Relaxed structures: amorphous Al39B38Si23 oxynitride with 47% N

A learned potential made each cell by melting and quenching, and DFT then relaxed it at 0 K.

A cell of the glass, with its volume free (Al16B16N26O29Si10), relaxed in r2SCAN+rVV10:
97
Lattice="10.2193 0 0 0 10.2193 0 0 0 10.2193" pbc="T T T"
B 3.961 3.373 0.433
O 6.815 0.802 0.619
O 5.353 5.878 0.578
N 2.519 3.276 0.734
O 9.912 2.034 0.818
N 0.284 5.599 0.802
O 2.64 6.464 0.882
B 3.246 7.752 0.858
O 0.789 7.899 0.869
N 4.493 2.236 1.04
B 1.288 6.597 0.957
Al 0.72 3.723 1.055
Al 8.715 6.356 1.127
B 3.07 1.962 1.188
Al 1.342 9.656 1.185
N 2.64 0.694 1.51
O 7.401 5.239 1.528
Si 5.67 1.241 1.644
B 6.08 5.268 1.625
N 2.97 8.624 1.992
B 3.602 9.959 1.967
B 9.637 1.342 2.152
N 0 0.058 2.306
N 4.939 10.173 2.433
O 6.428 2.3 2.638
O 8.456 7.372 2.567
O 0.318 3.731 2.75
N 5.38 4.633 2.771
N 8.887 2.045 3.242
B 6.118 3.492 3.261
B 9.458 3.4 3.515
O 3.305 6.43 3.573
Al 2.574 7.972 3.691
Si 0.006 9.659 3.912
Si 4.251 5.229 3.951
Si 8.027 7.976 3.962
N 0.765 8.052 4.15
O 8.623 9.466 4.248
Al 5.271 9.647 4.152
Si 7.533 1.741 4.344
N 6.337 8.012 4.335
O 6.662 3.342 4.5
O 3.401 3.986 4.526
N 9.039 4.276 4.621
N 6.333 0.654 4.911
B 0.084 7.049 4.889
B 5.804 6.959 4.942
N 3.459 9.276 4.869
N 0.738 0.5 5.025
O 8.876 7.148 5.182
B 0.065 4.528 5.293
N 5.192 5.854 5.34
Si 2.343 0.354 5.521
O 3.027 1.819 5.73
N 0.835 3.381 5.713
N 0.514 5.902 5.714
Si 2.518 3.384 5.768
Al 7.662 3.843 5.914
N 8.226 2 6.023
Al 10.09 1.825 6.067
Si 3.444 8.628 6.546
Al 6.791 0.949 6.63
O 2.91 7.13 6.645
O 5.9 3.782 6.941
Al 4.696 5.088 6.961
Al 9.24 6.46 7.03
Al 1.758 5.949 7.097
N 2.354 9.806 7.085
N 2.923 4.405 7.157
O 4.907 8.615 7.171
O 8.326 4.874 7.26
O 8.165 7.649 7.743
O 0.336 1.406 7.803
N 5.963 1.097 8.228
Si 1.732 0.541 8.312
N 0.511 6.523 8.408
Al 5.841 2.891 8.493
O 5.067 6.127 8.456
B 8.144 4.473 8.628
O 2.681 1.777 8.688
Al 5.078 7.966 8.783
O 8.405 0.286 8.909
Al 2.477 3.51 8.85
B 7.8 8.01 9.011
O 7.379 3.489 9.067
O 0.796 4.097 9.179
Si 6.846 0.148 9.341
N 4.48 3.985 9.441
B 0.125 5.378 9.434
Al 0.173 8.115 9.411
N 6.597 8.686 9.359
Al 9.787 1.072 9.48
O 8.869 5.216 9.493
N 0.879 9.888 9.546
B 4.96 5.34 9.618
O 3.795 8.192 9.928
O 8.735 7.729 10.037

A cell of the glass, with its volume free (Al17B17N26O30Si9), relaxed in r2SCAN+rVV10:
99
Lattice="10.5635 0 0 0 10.5635 0 0 0 10.5635" pbc="T T T"
Al 8.258 6.356 0.228
B 1.749 6.57 0.236
N 4.493 7.233 0.328
B 3.527 2.36 0.414
O 3.845 0.989 0.616
Al 5.918 8.285 0.612
B 7.692 2.048 1.071
N 8.665 4.866 1.11
N 7.589 7.752 1.101
O 9.626 9.341 1.183
N 9.121 1.793 1.252
Al 10.469 4.921 1.334
B 4.013 6.345 1.315
O 3.466 3.236 1.369
N 2.541 6.237 1.434
B 8.274 8.913 1.467
Si 9.23 0.218 1.917
O 0.646 3.385 2.017
Al 4.196 0.082 2.107
N 6.974 2.863 2.086
N 7.686 10.097 2.12
N 4.879 5.593 2.186
N 5.317 9.152 2.255
Si 7.972 4.21 2.487
Si 10.077 2.374 2.595
B 1.863 5.785 2.597
Al 3.894 4.13 2.777
N 0.437 5.98 2.837
O 5.592 0.827 2.933
B 6.474 10.091 2.916
B 5.945 5.885 3.044
O 2.864 10.421 3.133
N 10.184 0.78 3.266
O 9.247 3.581 3.449
Si 6.115 2.31 3.501
O 2.408 4.872 3.512
N 7.153 5.267 3.49
Si 5.275 8.496 3.869
O 9.188 8.458 3.997
N 4.832 3.263 4.065
O 5.772 6.94 4.055
Al 0.068 7.299 4.105
Al 0.548 4.577 4.163
N 6.591 9.468 4.35
Si 2.553 9.547 4.442
Al 10.273 9.958 4.435
N 1.079 8.778 4.48
O 7.129 1.858 4.662
N 3.88 8.489 4.823
O 0.803 3.102 5.041
Al 7.021 6.057 5.127
Si 7.973 8.835 5.08
N 10.537 5.937 5.423
Al 4.609 4.197 5.611
O 2.387 0.082 5.728
O 3.871 5.799 5.736
Al 8.155 1.355 5.899
O 7.751 7.45 5.897
N 8.918 10.137 5.904
B 0.264 2.698 6.245
O 6.271 4.859 6.211
Si 3.901 7.36 6.179
N 9.415 2.534 6.498
Al 2.619 1.576 6.746
B 0.182 6.085 6.713
O 3.746 3.004 6.775
N 2.606 7.856 7.144
O 1.13 2.283 7.211
O 5.244 7.627 7.158
Al 1.936 9.565 7.237
B 9.492 9.902 7.296
B 8.495 3.027 7.433
O 0.217 9.686 7.494
N 7.34 2.008 7.587
Al 6.743 4.802 7.918
O 8.362 4.226 8.044
N 0.554 6.229 8.009
O 2.825 0.335 8.068
B 6.016 2.246 8.136
Si 2.214 6.712 8.337
B 5.924 7.418 8.332
Al 3.713 3.769 8.429
O 3.141 5.367 8.426
N 8.486 9.944 8.416
O 5.563 3.521 8.463
O 5.478 1.038 8.607
O 6.305 6.194 8.795
B 7.602 9.007 8.781
Al 7.373 0.768 9.003
N 6.446 8.523 9.195
B 10.361 6.211 9.279
O 9.07 6.604 9.284
Al 3.927 0.457 9.414
O 3.35 2.522 9.606
N 2.266 7.535 9.839
O 4.027 9.358 9.966
B 3.575 8.077 10.206
O 7.101 1.466 10.546
N 0.545 5.871 10.478

A cell of the glass, with its volume free (Al17B15N26O29Si10), relaxed in r2SCAN+rVV10:
97
Lattice="10.098 0 0 0 10.098 0 0 0 10.098" pbc="T T T"
N 3.099 2.142 0.225
B 9.89 8.762 0.194
O 8.319 3.948 0.455
Al 6.452 4.423 0.492
O 4.561 4.779 0.504
O 8.986 9.753 0.457
O 4.751 7.303 0.613
O 9.712 5.817 0.724
B 0.886 6.543 0.813
Si 3.514 0.621 0.851
Al 9.629 2.802 0.934
N 6.944 8.49 1.039
B 7.743 9.702 1.017
N 0.44 7.991 1.207
O 2.068 0 1.345
Si 5.192 8.819 1.358
Al 3.815 6.047 1.462
O 7.252 0.772 1.601
N 1.97 5.855 1.588
O 6.794 5.845 1.864
O 6.086 3.304 2.007
O 0.773 3.712 2.051
N 4.617 0.388 2.219
Si 1.258 9.036 2.279
N 9.224 1.93 2.415
B 1.583 4.784 2.378
B 7.996 1.407 2.638
Al 7.552 7.367 2.604
Al 5.614 1.817 2.892
Al 5.97 4.775 2.984
N 4.938 8.285 3.027
O 2.315 8.167 3.112
N 4.459 5.715 3.198
B 4.444 9.591 3.394
O 0.423 9.812 3.414
Al 0.133 2.879 3.549
O 7.857 8.854 3.529
O 8.586 6.235 3.594
O 1.888 4.677 3.807
N 7.212 1.486 3.928
B 4.738 7.07 3.926
B 8.27 5.066 4.148
N 4.508 2.383 4.258
B 2.163 7.518 4.301
N 9.238 4.073 4.596
N 6.883 4.667 4.598
Al 3.412 5.313 4.615
Si 7.587 9.979 4.642
O 0.94 1.925 4.737
N 4.045 9.985 4.663
N 0.856 7.086 4.786
Si 0.424 0.401 4.887
Al 0.535 5.304 4.912
N 3.409 7.145 4.939
B 3.844 1.268 4.993
N 5.799 6.994 5.119
Al 7.696 2.98 5.316
O 8.96 0.428 5.374
B 4.862 3.057 5.441
B 6.503 5.844 5.47
Al 4.534 8.532 5.764
O 6.579 9.407 5.779
O 4.045 4.161 5.867
Si 0.372 8.009 6.105
N 1.227 9.538 6.065
N 3.136 1.618 6.211
O 6.007 2.719 6.219
O 1.377 4.624 6.326
O 8.901 7.939 6.417
Al 2.592 3.31 6.618
O 7.158 5.894 6.715
Al 7.158 7.907 6.68
Si 2.542 0.185 6.994
N 3.821 9.218 7.328
O 1.086 7.093 7.357
N 8.124 2.915 7.478
Si 6.475 2.313 7.842
Al 7.462 4.767 8.03
O 5.971 0.831 8.091
Al 1.187 5.176 8.071
N 6.212 8.223 8.214
O 1.878 0.831 8.338
B 9.304 3.203 8.404
N 2.45 3.724 8.424
Si 5.111 9.512 8.41
N 9.455 4.731 8.524
B 0.903 7.516 8.641
N 5.887 3.493 8.877
O 0.121 8.555 8.961
Si 1.799 2.229 9.173
N 0.087 2.454 9.324
O 7.075 5.767 9.436
O 1.419 6.538 9.448
Al 4.066 3.529 9.5
Al 6.331 7.305 9.745
B 9.133 4.988 9.964
N 4.548 9.713 10.029

A cell of the glass, with its volume free (Al16B16N26O29Si10), relaxed in r2SCAN+rVV10:
97
Lattice="10.2542 0 0 0 10.2542 0 0 0 10.2542" pbc="T T T"
O 6.564 3.281 0.068
Al 5.102 6.02 0.083
O 7.545 8.969 0.319
N 1.755 7.871 0.633
O 7.559 1.251 0.929
Si 0.176 8.435 0.909
Al 6.213 0.013 1.036
O 3.102 3.389 0.972
Al 0.074 5.604 1.071
O 6.549 6.31 1.166
O 9.331 7.182 1.155
B 1.491 1.357 1.368
N 0.381 2.229 1.396
Al 6.611 2.564 1.716
Al 7.471 7.843 1.724
O 4.568 5.28 1.752
N 1.866 5.761 1.775
B 2.3 7.119 1.828
N 9.361 4.352 1.913
O 5.248 1.439 2.038
Si 2.974 4.536 2.076
O 5.896 8.881 2.104
B 9.919 3.085 2.298
B 5.76 5.878 2.309
O 2.157 0.864 2.492
N 0.291 9.068 2.495
N 3.062 7.913 2.756
O 6.91 3.794 2.895
Al 1.988 9.346 3.099
Al 4.801 8.006 3.174
Si 8.426 4.22 3.344
B 5.432 1.079 3.432
B 9.509 9.228 3.433
N 5.895 6.568 3.49
N 8.179 8.465 3.537
N 2.717 3.801 3.584
N 9.473 2.847 3.687
N 6.74 0.88 3.812
Al 2.696 2.001 3.866
N 4.186 0.934 4.187
N 9.418 0.08 4.376
O 8.393 5.431 4.392
Al 7.428 6.855 4.422
Si 7.718 10.004 4.41
Si 9.827 1.677 4.832
B 2.317 4.512 4.781
B 3.837 10.002 4.778
O 4.699 8.838 4.878
N 2.377 9.702 5.005
N 1.469 5.629 5.127
N 1.294 1.764 5.336
B 1.586 0.44 5.856
O 6.679 7.488 5.893
O 2.988 4.066 5.977
B 0.394 5.505 6.077
O 4.512 6.199 6.088
O 7.403 9.913 6.108
O 8.913 1.922 6.199
Si 4.706 7.762 6.235
B 2.144 8.964 6.313
Al 2.841 5.93 6.493
N 9.88 6.627 6.569
O 2.977 7.94 6.61
O 5.529 1.395 6.844
Al 2.023 2.892 6.862
Al 7.251 1.358 6.999
N 0.318 4.243 6.981
Si 6.969 8.607 7.026
N 1.276 9.882 7.005
O 3.178 1.579 7.263
B 9.176 7.325 7.365
B 4.526 1.861 7.629
Al 9.253 3.092 7.586
N 5.358 8.637 7.591
O 7.526 2.881 7.956
N 8.266 8.156 8.028
O 2.184 5.975 8.096
Si 1.099 4.861 8.465
O 7.772 0.422 8.594
O 1.994 3.471 8.621
N 4.677 2.542 8.881
Al 1.324 10.1 8.892
O 2.852 9.119 9.05
O 5.309 4.885 9.105
Si 4.578 8.918 9.088
N 9.694 2.337 9.21
B 5.555 3.571 9.347
Si 8.491 9.348 9.283
Al 7.871 2.1 9.6
O 0.128 5.277 9.63
Al 3.058 2.562 9.711
N 10.093 9.372 9.769
O 5.186 10.133 9.888
N 4.168 7.506 9.977
B 2.823 8.003 9.992
N 1.718 1.242 10.126
B 0.371 2.078 10.188

A cell of the glass, with its volume free (Al16B16N26O29Si10), relaxed in r2SCAN+rVV10:
97
Lattice="10.2236 0 0 0 10.2236 0 0 0 10.2236" pbc="T T T"
Si 1.424 3.212 0.154
N 1.507 4.974 0.283
Si 5.474 5.684 0.267
Al 8.532 0.58 0.35
O 0.468 1.841 0.383
N 2.273 9.608 0.377
O 6.76 4.806 0.519
N 7.108 9.64 0.664
O 4.851 9.33 1.037
B 3.531 2.413 1.138
O 8.926 3.645 1.438
O 4.595 6.107 1.526
O 4.013 3.583 1.649
Si 3.43 9.893 1.611
B 6.049 9.639 1.665
O 3.632 1.282 1.854
O 9.276 0.709 2.002
O 1.296 3.269 2.028
Al 1.141 5.046 2.119
Al 10.013 2.377 2.193
Si 3.952 4.953 2.51
N 9.808 5.769 2.793
B 10.157 7.031 2.928
Al 8.307 4.481 2.963
O 2.545 5.507 2.99
N 0.447 8.281 3.002
Si 9.758 9.743 3.091
N 6.013 9.868 3.139
N 3.44 9.352 3.271
O 8.285 9.192 3.476
N 6.894 3.124 3.602
N 5.109 4.703 3.64
O 7.304 5.856 3.741
B 7.306 10.086 3.84
O 0.669 0.33 3.92
N 9.255 2.994 3.872
B 4.757 9.524 3.87
B 5.931 5.776 4.022
B 7.88 2.282 4.085
B 5.63 3.45 4.135
Al 1.793 9.139 4.073
N 7.814 0.962 4.719
N 5.53 6.593 5.102
O 4.944 2.895 5.242
O 4.902 9.292 5.27
Si 9.52 3.532 5.462
O 1.314 6.399 5.519
Al 7.528 6.192 5.567
O 8.711 4.897 5.742
O 7.713 8.102 5.685
O 1.946 8.844 5.826
B 8.739 0.912 5.873
B 4.344 6.229 5.866
N 3.595 4.942 6.016
B 3.996 3.498 6.056
O 0.9 3.807 6.079
Al 5.982 8.166 6.326
N 9.308 2.123 6.435
Si 1.891 5.173 6.372
B 8.766 8.599 6.449
Al 3.551 9.019 6.5
O 9.091 9.917 6.478
N 4.168 7.298 6.91
Al 1.165 7.529 6.915
N 3.3 2.778 7.145
N 6.857 6.38 7.337
N 9.493 7.637 7.289
Al 0.565 2.532 7.429
N 3.828 0.266 7.519
B 2.964 1.388 7.452
O 1.598 1.172 7.903
N 1.572 5.826 7.954
B 5.149 0.352 8.078
Al 5.214 6.416 8.129
N 6.032 9.371 8.063
Si 8.287 6.554 8.21
O 1.511 8.664 8.483
N 5.475 1.685 8.7
Al 4.152 3.111 8.798
O 0.625 3.519 8.863
N 8.91 5.155 8.917
Al 9.923 8.386 9.049
B 6.7 1.865 9.198
N 4.496 5.008 9.165
Si 0.356 5.463 9.232
O 8.083 7.887 9.256
Al 2.782 5.825 9.415
Si 6.633 8.685 9.527
Al 1.227 0.539 9.636
O 9.768 10.027 9.568
N 7.875 2.121 9.729
O 5.794 7.172 9.725
B 2.356 8.514 9.665
O 3.154 7.452 9.785
O 0.193 6.983 9.905
N 2.937 2.474 10.035
Al 8.159 3.94 10.112

A cell of the glass, with its volume free (Al17B17N26O30Si9), relaxed in r2SCAN+rVV10:
99
Lattice="10.371 0 0 0 10.371 0 0 0 10.371" pbc="T T T"
O 4.195 1.95 0.108
N 0.241 6.787 0.075
Al 10.363 5.006 0.499
N 4.388 9.673 0.609
B 0.44 0.201 0.728
B 7.789 4.945 0.762
N 10.352 1.508 1.147
O 6.629 4.077 1.111
O 2.899 7.387 1.308
Al 6.692 2.161 1.482
O 8.904 4.776 1.485
Al 1.111 7.604 1.52
N 0.603 9.42 1.523
O 1.121 4.852 1.794
B 9.549 2.01 2.208
Al 5.879 5.157 2.32
O 5.603 6.952 2.278
N 8.16 1.859 2.427
Al 4.81 10.141 2.375
O 5.343 1.554 2.519
B 6.731 7.921 2.498
O 8.008 7.378 2.606
N 6.42 9.264 2.706
Al 3.854 7.377 2.815
B 0.521 9.301 2.95
Si 0.613 4.287 3.199
N 10.222 2.742 3.344
N 0.849 7.94 3.358
O 7.29 5.217 3.525
O 3.859 9.024 3.458
N 5.014 4.31 3.64
Si 8.528 6.294 3.71
O 2.763 0.906 3.872
O 2.004 3.723 3.893
B 6.952 9.893 3.884
O 0.231 10.333 3.882
N 10.009 5.449 4.033
Al 8.487 2.46 4.094
N 3.058 6.384 4.091
Al 1.432 1.962 4.216
Al 5.312 2.109 4.302
O 8.183 9.537 4.348
Al 3.417 4.607 4.503
Si 1.765 7.281 4.625
N 6.014 0.341 4.734
Si 6.297 4.598 4.758
Al 3.037 9.861 4.794
N 6.971 3.068 5.039
Si 9.448 10.191 5.086
B 9.899 6.194 5.309
O 4.054 2.799 5.369
N 8.618 6.831 5.353
N 9.078 1.402 5.561
O 2.085 8.607 5.661
B 5.558 9.757 5.663
O 6.148 5.702 5.892
O 5.988 8.519 5.878
N 0.834 6.503 6.01
N 1.237 2.098 6.064
O 2.664 4.75 6.208
O 4.194 10.112 6.23
B 10.211 2.209 6.282
Al 7.049 7.184 6.341
O 9.976 9.366 6.321
Al 7.808 2.495 6.583
Al 2.823 2.923 6.621
B 1.539 5.352 6.686
N 9.44 3.152 7.018
Al 0.699 8.236 6.952
B 3.864 10.344 7.573
O 1.054 4.83 7.831
O 2.56 0.107 7.917
N 6.531 2.59 7.925
O 8.892 5.489 8.046
N 3.939 2.998 8.092
B 5.299 3.482 8.065
Si 9.884 4.258 8.161
N 7.094 7.576 8.187
O 10.055 7.854 8.413
O 4.885 0.073 8.454
O 5.555 4.766 8.502
B 5.948 7.321 8.781
B 1.742 9.982 8.957
B 6.719 1.909 9.058
Al 8.572 6.829 9.064
N 1.874 8.504 9.174
B 4.718 5.473 9.358
N 4.764 6.942 9.369
B 0.643 7.69 9.425
N 0.878 0.474 9.678
Si 3.475 3.181 9.714
N 9.951 3.571 9.693
Si 4.94 0.551 10.044
Si 0.545 2.209 10.083
O 1.957 3 10.073
N 6.587 1.236 10.198
O 3.924 4.718 10.206
Al 3.551 8.179 10.23
O 7.577 5.997 10.337
